Relaxed point defects in Sr2PtGe3 (Pmm2)

Each is one defect in a periodic cell, named by the atoms that it adds and removes. Nearby atoms may have rearranged, and its site needn't be the most stable one. Unless it was free, the lattice is the bulk crystal's, which may come from another functional.

One Sr vacancy (Ge24Pt8Sr15), relaxed in r2SCAN:
47
Lattice="-8.4974 0 7.4931 0 -9.3284 -7.4931 16.9947 -18.6569 -14.9863" pbc="T T T"
Ge 12.726 -25.656 -17.616
Ge 10.581 -25.704 -16.227
Ge 10.639 -20.977 -16.219
Ge 14.911 -20.938 -16.227
Sr 12.746 -23.321 -15.003
Sr 8.497 -18.657 -14.983
Ge 10.642 -20.97 -13.71
Pt 8.497 -20.989 -12.569
Pt 8.497 -16.325 -12.569
Pt 12.788 -16.333 -12.578
Sr 6.37 -23.329 -11.333
Sr 6.399 -18.657 -11.3
Sr 10.595 -18.657 -11.3
Ge 8.497 -21.059 -10.132
Ge 4.269 -20.986 -10.123
Ge 4.269 -16.328 -10.123
Ge 8.497 -16.255 -10.132
Ge 6.413 -16.376 -8.734
Ge 2.141 -16.337 -8.726
Ge 2.084 -11.61 -8.734
Ge 6.356 -11.648 -8.726
Sr 4.305 -18.657 -7.495
Sr 4.249 -13.993 -7.51
Sr 8.497 -13.966 -7.499
Ge 6.416 -16.302 -6.263
Ge 2.081 -11.683 -6.263
Ge 2.144 -16.344 -6.217
Ge 6.353 -11.641 -6.217
Pt 4.206 -11.652 -5.085
Pt 4.206 -7.005 -5.085
Pt 0 -11.731 -5.036
Pt 0 -6.926 -5.036
Sr -2.087 -9.328 -3.891
Sr 2.087 -9.328 -3.891
Sr -2.127 -13.985 -3.84
Sr 2.127 -13.985 -3.84
Ge -4.269 -11.658 -2.63
Ge 0 -11.648 -2.599
Ge 0 -7.009 -2.599
Ge -2.141 -7.009 -1.232
Sr -4.305 -9.328 -0.001
Sr 0 -4.691 -0.006
Ge -6.416 -6.973 1.23
Ge -2.081 -2.355 1.23
Ge -2.144 -7.016 1.276
Pt -4.206 -2.324 2.408
Sr -6.37 -4.672 3.653

One Pt vacancy (Ge24Pt7Sr16), relaxed in r2SCAN:
47
Lattice="-8.4974 0 7.4931 0 -9.3284 -7.4931 16.9947 -18.6569 -14.9863" pbc="T T T"
Ge 12.739 -25.653 -17.619
Ge 10.621 -25.653 -16.222
Ge 10.623 -20.974 -16.216
Ge 14.869 -21.004 -16.216
Sr 12.717 -23.337 -14.982
Ge 10.62 -20.99 -13.719
Pt 8.497 -21.033 -12.558
Pt 8.497 -16.325 -12.589
Pt 12.801 -16.325 -12.572
Sr 6.377 -23.345 -11.323
Sr 6.369 -18.655 -11.322
Sr 10.626 -18.655 -11.322
Ge 4.249 -20.989 -10.116
Ge 8.497 -21.001 -10.123
Ge 4.256 -16.325 -10.126
Ge 8.497 -16.325 -10.135
Ge 2.12 -16.325 -8.7
Ge 6.374 -16.325 -8.729
Ge 2.125 -11.676 -8.723
Ge 6.372 -11.646 -8.723
Sr 4.278 -18.641 -7.489
Sr 8.497 -18.642 -7.514
Sr 4.278 -14.009 -7.489
Sr 8.497 -14.008 -7.514
Ge 6.448 -16.325 -6.25
Ge 2.153 -16.325 -6.197
Ge 2.122 -11.66 -6.226
Ge 6.375 -11.661 -6.226
Pt 4.249 -11.661 -5.061
Pt 0 -11.617 -5.065
Pt 4.193 -6.996 -5.079
Sr -2.129 -13.995 -3.829
Sr 2.129 -13.995 -3.829
Sr -2.121 -9.305 -3.83
Sr 2.121 -9.305 -3.83
Ge -4.249 -11.661 -2.623
Ge 0 -11.649 -2.63
Ge 0 -6.996 -2.587
Ge -2.12 -6.996 -1.207
Sr -4.278 -9.312 0.004
Sr 0 -9.312 -0.012
Sr 0 -4.681 -0.012
Ge -6.448 -6.996 1.243
Ge -2.153 -6.996 1.296
Ge -2.122 -2.331 1.267
Pt -4.249 -2.332 2.432
Sr -6.377 -4.688 3.663

One Ge vacancy (Ge23Pt8Sr16), relaxed in r2SCAN:
47
Lattice="-8.4974 0 7.4931 0 -9.3284 -7.4931 16.9947 -18.6569 -14.9863" pbc="T T T"
Ge 12.706 -25.653 -17.616
Ge 10.622 -25.653 -16.226
Ge 10.622 -20.991 -16.218
Ge 14.87 -20.989 -16.224
Sr 8.504 -23.337 -14.976
Ge 10.622 -21.006 -13.718
Pt 8.495 -20.99 -12.565
Pt 8.489 -16.325 -12.561
Pt 12.754 -16.325 -12.561
Sr 6.377 -23.361 -11.33
Sr 10.622 -18.666 -11.334
Sr 6.369 -18.617 -11.33
Ge 4.249 -20.968 -10.126
Ge 8.497 -21.01 -10.126
Ge 8.537 -16.325 -10.123
Ge 4.265 -16.325 -10.032
Ge 6.393 -16.325 -8.812
Ge 2.124 -11.658 -8.725
Ge 6.373 -11.661 -8.731
Sr 4.235 -18.594 -7.513
Sr 4.235 -14.056 -7.513
Ge 6.398 -16.325 -6.287
Ge 2.124 -16.325 -6.207
Ge 6.373 -11.661 -6.232
Ge 2.124 -11.643 -6.225
Pt -0.003 -11.659 -5.072
Pt 4.251 -11.659 -5.072
Pt -0.009 -6.996 -5.012
Pt 4.258 -6.996 -5.012
Sr -2.128 -14.033 -3.837
Sr 2.124 -13.984 -3.841
Sr -2.121 -9.288 -3.837
Sr 2.124 -9.239 -3.792
Sr 2.124 -4.754 -3.792
Ge -4.248 -11.682 -2.632
Ge -0.001 -11.639 -2.632
Ge -0.016 -6.996 -2.539
Ge -2.144 -6.996 -1.319
Sr -8.491 -9.313 0.01
Sr -4.255 -9.313 0.01
Sr 0.014 -9.265 -0.02
Sr -4.255 -4.68 0.01
Sr 0.014 -4.728 -0.02
Ge -2.149 -6.996 1.207
Ge -6.373 -6.996 1.251
Ge -2.124 -2.332 1.261
Pt -4.246 -2.333 2.421
